Relaxed structures: monolayer BiOCl on Sb(01-12)

The learned potential PET-MAD placed the sheet on the contact. DFT then relaxed the sheet and the contact's outer planes.

The sheet on a slab of the contact (Bi24Cl24O24Sb72), relaxed in r2SCAN+rVV10:
144
Lattice="7.7029 11.5544 0 -7.7029 11.5544 0 0 0 31.8029" pbc="T T F"
Sb 0.766 2.702 6.81
Sb -1.801 6.553 6.81
Sb 1.622 9.121 6.81
Sb -4.369 10.405 6.81
Sb 5.046 11.689 6.81
Sb -0.945 12.972 6.81
Sb 2.478 15.54 6.81
Sb -3.513 16.824 6.81
Sb -0.09 19.392 6.81
Sb -2.05 3.075 7.105
Sb 1.374 5.643 7.105
Sb -4.618 6.926 7.105
Sb 4.797 8.21 7.105
Sb -1.194 9.494 7.105
Sb -7.185 10.778 7.105
Sb 2.229 12.062 7.105
Sb -3.762 13.346 7.105
Sb -0.338 15.913 7.105
Sb 0.833 2.602 9.692
Sb -1.735 6.454 9.692
Sb 1.689 9.021 9.692
Sb -4.303 10.305 9.692
Sb 5.112 11.589 9.692
Sb -0.879 12.873 9.692
Sb 2.545 15.441 9.692
Sb -3.447 16.724 9.692
Sb -0.023 19.292 9.692
Sb -2.342 3.513 9.966
Sb 1.081 6.081 9.966
Sb -4.91 7.365 9.966
Sb 4.505 8.648 9.966
Sb -1.486 9.932 9.966
Sb -7.477 11.216 9.966
Sb 1.937 12.5 9.966
Sb -4.054 13.784 9.966
Sb -0.63 16.351 9.966
Sb 0.541 3.04 13.062
Sb -2.027 6.892 13.062
Sb 1.397 9.459 13.062
Sb -4.595 10.743 13.062
Sb 4.82 12.027 13.062
Sb -1.171 13.311 13.062
Sb 2.252 15.879 13.062
Sb -3.739 17.162 13.062
Sb -0.315 19.73 13.062
Sb -2.276 3.413 13.322
Sb 1.148 5.981 13.322
Sb -4.843 7.265 13.322
Sb 4.571 8.549 13.322
Sb -1.42 9.833 13.322
Sb -7.411 11.116 13.322
Sb 2.004 12.4 13.322
Sb -3.987 13.684 13.322
Sb -0.564 16.252 13.322
Sb 0.713 2.694 15.91
Sb -1.851 6.554 15.928
Sb 1.567 9.119 15.927
Sb -4.418 10.4 15.921
Sb 4.987 11.709 15.906
Sb -0.992 12.972 15.933
Sb 2.431 15.549 15.922
Sb -3.571 16.818 15.914
Sb -0.151 19.405 15.904
Sb -2.412 3.74 16.199
Sb 1.006 6.304 16.214
Sb -5.003 7.589 16.203
Sb 4.427 8.905 16.201
Sb -1.566 10.162 16.232
Sb -7.562 11.431 16.174
Sb 1.864 12.746 16.229
Sb -4.138 14.002 16.207
Sb -0.72 16.599 16.212
Cl 0.259 3.879 19.51
Cl -3.551 7.75 19.542
Cl 0.247 7.76 19.526
Cl -3.584 11.595 19.512
Cl 0.262 11.576 19.524
Cl 4.126 11.575 19.513
Cl 0.301 15.407 19.538
Cl -3.569 15.466 19.533
Cl 0.268 19.294 19.515
Cl 4.108 7.69 19.553
Cl -7.432 11.604 19.593
Cl 4.083 15.446 19.553
Bi -1.657 5.815 20.927
Bi 2.195 5.81 20.92
Bi -5.502 9.661 20.931
Bi -1.656 9.661 20.908
Bi 2.19 9.662 20.925
Bi 6.043 9.659 20.93
Bi -5.508 13.515 20.925
Bi -1.654 13.508 20.924
Bi 2.191 13.512 20.916
Bi 6.044 13.516 20.93
Bi -1.659 17.361 20.923
Bi 2.194 17.36 20.926
O 0.266 1.964 22.186
O -1.66 3.885 22.186
O 2.193 3.886 22.185
O -3.584 5.812 22.187
O 0.263 5.811 22.184
O -1.657 7.737 22.185
O 2.191 7.733 22.184
O -3.584 9.666 22.186
O 0.269 9.661 22.183
O 4.12 9.657 22.184
O -5.506 11.591 22.185
O -1.658 11.592 22.184
O 2.194 11.579 22.185
O 6.042 11.585 22.185
O -3.581 13.515 22.182
O 0.27 13.508 22.184
O 4.119 13.51 22.188
O -1.654 15.436 22.184
O 2.194 15.437 22.185
O -3.583 17.36 22.183
O 0.273 17.363 22.186
O -1.656 19.286 22.185
O 2.195 19.294 22.185
O 0.268 21.213 22.186
Bi 0.268 3.887 23.454
Bi -3.581 7.738 23.453
Bi 0.267 7.736 23.452
Bi 4.118 7.733 23.452
Bi -7.434 11.587 23.452
Bi -3.579 11.588 23.453
Bi 0.268 11.585 23.451
Bi 4.117 11.587 23.454
Bi -3.582 15.438 23.452
Bi 0.269 15.437 23.452
Bi 4.118 15.437 23.454
Bi 0.27 19.288 23.454
Cl -1.66 5.811 24.839
Cl 2.195 5.809 24.836
Cl -5.511 9.665 24.837
Cl -1.658 9.663 24.837
Cl 2.196 9.656 24.838
Cl 6.047 9.659 24.835
Cl -5.511 13.515 24.836
Cl -1.656 13.514 24.839
Cl 2.194 13.51 24.838
Cl 6.046 13.511 24.837
Cl -1.657 17.363 24.836
Cl 2.195 17.365 24.839

The sheet on a slab of the contact (Bi24Cl24O24Sb90), relaxed in r2SCAN+rVV10:
162
Lattice="7.7029 11.5544 0 -7.7029 11.5544 0 0 0 34.8788" pbc="T T F"
Sb 1.058 2.264 6.988
Sb -1.509 6.115 6.988
Sb 1.914 8.683 6.988
Sb -4.077 9.967 6.988
Sb 5.338 11.251 6.988
Sb -0.653 12.534 6.988
Sb 2.77 15.102 6.988
Sb -3.221 16.386 6.988
Sb 0.202 18.954 6.988
Sb -2.116 3.175 7.054
Sb 1.307 5.742 7.054
Sb -4.684 7.026 7.054
Sb 4.731 8.31 7.054
Sb -1.26 9.594 7.054
Sb -7.252 10.877 7.054
Sb 2.163 12.161 7.054
Sb -3.828 13.445 7.054
Sb -0.405 16.013 7.054
Sb 0.766 2.702 9.928
Sb -1.801 6.553 9.928
Sb 1.622 9.121 9.928
Sb -4.369 10.405 9.928
Sb 5.046 11.689 9.928
Sb -0.945 12.972 9.928
Sb 2.478 15.54 9.928
Sb -3.513 16.824 9.928
Sb -0.09 19.392 9.928
Sb -2.05 3.075 9.954
Sb 1.374 5.643 9.954
Sb -4.618 6.926 9.954
Sb 4.797 8.21 9.954
Sb -1.194 9.494 9.954
Sb -7.185 10.778 9.954
Sb 2.229 12.062 9.954
Sb -3.762 13.346 9.954
Sb -0.338 15.913 9.954
Sb 0.833 2.602 13.046
Sb -1.735 6.454 13.046
Sb 1.689 9.021 13.046
Sb -4.303 10.305 13.046
Sb 5.112 11.589 13.046
Sb -0.879 12.873 13.046
Sb 2.545 15.441 13.046
Sb -3.447 16.724 13.046
Sb -0.023 19.292 13.046
Sb -2.342 3.513 13.124
Sb 1.081 6.081 13.124
Sb -4.91 7.365 13.124
Sb 4.505 8.648 13.124
Sb -1.486 9.932 13.124
Sb -7.477 11.216 13.124
Sb 1.937 12.5 13.124
Sb -4.054 13.784 13.124
Sb -0.63 16.351 13.124
Sb 0.541 3.04 16.227
Sb -2.027 6.892 16.227
Sb 1.397 9.459 16.227
Sb -4.595 10.743 16.227
Sb 4.82 12.027 16.227
Sb -1.171 13.311 16.227
Sb 2.252 15.879 16.227
Sb -3.739 17.162 16.227
Sb -0.315 19.73 16.227
Sb -2.276 3.413 16.254
Sb 1.148 5.981 16.254
Sb -4.843 7.265 16.254
Sb 4.571 8.549 16.254
Sb -1.42 9.833 16.254
Sb -7.411 11.116 16.254
Sb 2.004 12.4 16.254
Sb -3.987 13.684 16.254
Sb -0.564 16.252 16.254
Sb 0.709 2.729 19.116
Sb -1.855 6.577 19.131
Sb 1.574 9.145 19.107
Sb -4.418 10.427 19.14
Sb 4.998 11.684 19.127
Sb -0.991 12.993 19.128
Sb 2.431 15.544 19.147
Sb -3.571 16.846 19.108
Sb -0.14 19.394 19.141
Sb -2.438 3.759 19.195
Sb 0.981 6.334 19.162
Sb -5.01 7.613 19.223
Sb 4.407 8.864 19.154
Sb -1.58 10.187 19.194
Sb -7.576 11.461 19.193
Sb 1.847 12.727 19.174
Sb -4.162 14.034 19.183
Sb -0.736 16.581 19.186
Cl 0.844 1.673 22.595
Cl -3.033 5.532 22.584
Cl 0.833 5.502 22.606
Cl -3.022 9.358 22.592
Cl 0.819 9.377 22.595
Cl 4.686 9.398 22.604
Cl -2.999 13.219 22.594
Cl 4.669 13.237 22.581
Cl 0.815 13.25 22.604
Cl -3.014 17.095 22.603
Cl 0.84 17.097 22.584
Cl 0.841 20.947 22.578
Bi -1.097 3.604 23.974
Bi -4.945 7.456 23.96
Bi -1.099 7.457 23.977
Bi 2.756 7.455 23.985
Bi -4.945 11.302 23.973
Bi -1.097 11.308 23.975
Bi 2.757 11.314 23.98
Bi 6.611 11.308 23.971
Bi -4.945 15.155 23.98
Bi -1.091 15.158 23.977
Bi 2.757 15.165 23.97
Bi -1.087 19.011 23.976
O -1.094 1.679 25.236
O 0.834 3.6 25.237
O -1.096 5.525 25.237
O 2.759 5.529 25.239
O -3.02 7.453 25.237
O 0.832 7.453 25.239
O 4.683 7.459 25.238
O -4.945 9.382 25.236
O -1.095 9.376 25.239
O 2.756 9.383 25.237
O -6.869 11.308 25.234
O -3.017 11.304 25.239
O 0.829 11.308 25.241
O 4.68 11.312 25.236
O -4.942 13.23 25.239
O -1.094 13.234 25.24
O 2.755 13.236 25.237
O -3.017 15.159 25.242
O 0.83 15.163 25.24
O 4.681 15.159 25.234
O -1.092 17.091 25.238
O 2.757 17.086 25.236
O 0.831 19.014 25.235
O -1.092 20.941 25.236
Bi 0.832 1.677 26.505
Bi -3.023 5.53 26.503
Bi 0.83 5.528 26.505
Bi -3.022 9.379 26.504
Bi 0.83 9.382 26.506
Bi 4.685 9.384 26.504
Bi -3.019 13.232 26.507
Bi 0.831 13.235 26.506
Bi 4.683 13.235 26.504
Bi -3.017 17.085 26.506
Bi 0.834 17.087 26.504
Bi 0.834 20.936 26.502
Cl -1.093 3.602 27.889
Cl -4.946 7.457 27.891
Cl -1.092 7.451 27.89
Cl 2.758 7.457 27.888
Cl -4.945 11.306 27.891
Cl -1.093 11.305 27.891
Cl 2.757 11.308 27.889
Cl 6.608 11.31 27.888
Cl -4.945 15.158 27.89
Cl -1.094 15.162 27.892
Cl 2.756 15.16 27.891
Cl -1.096 19.016 27.89
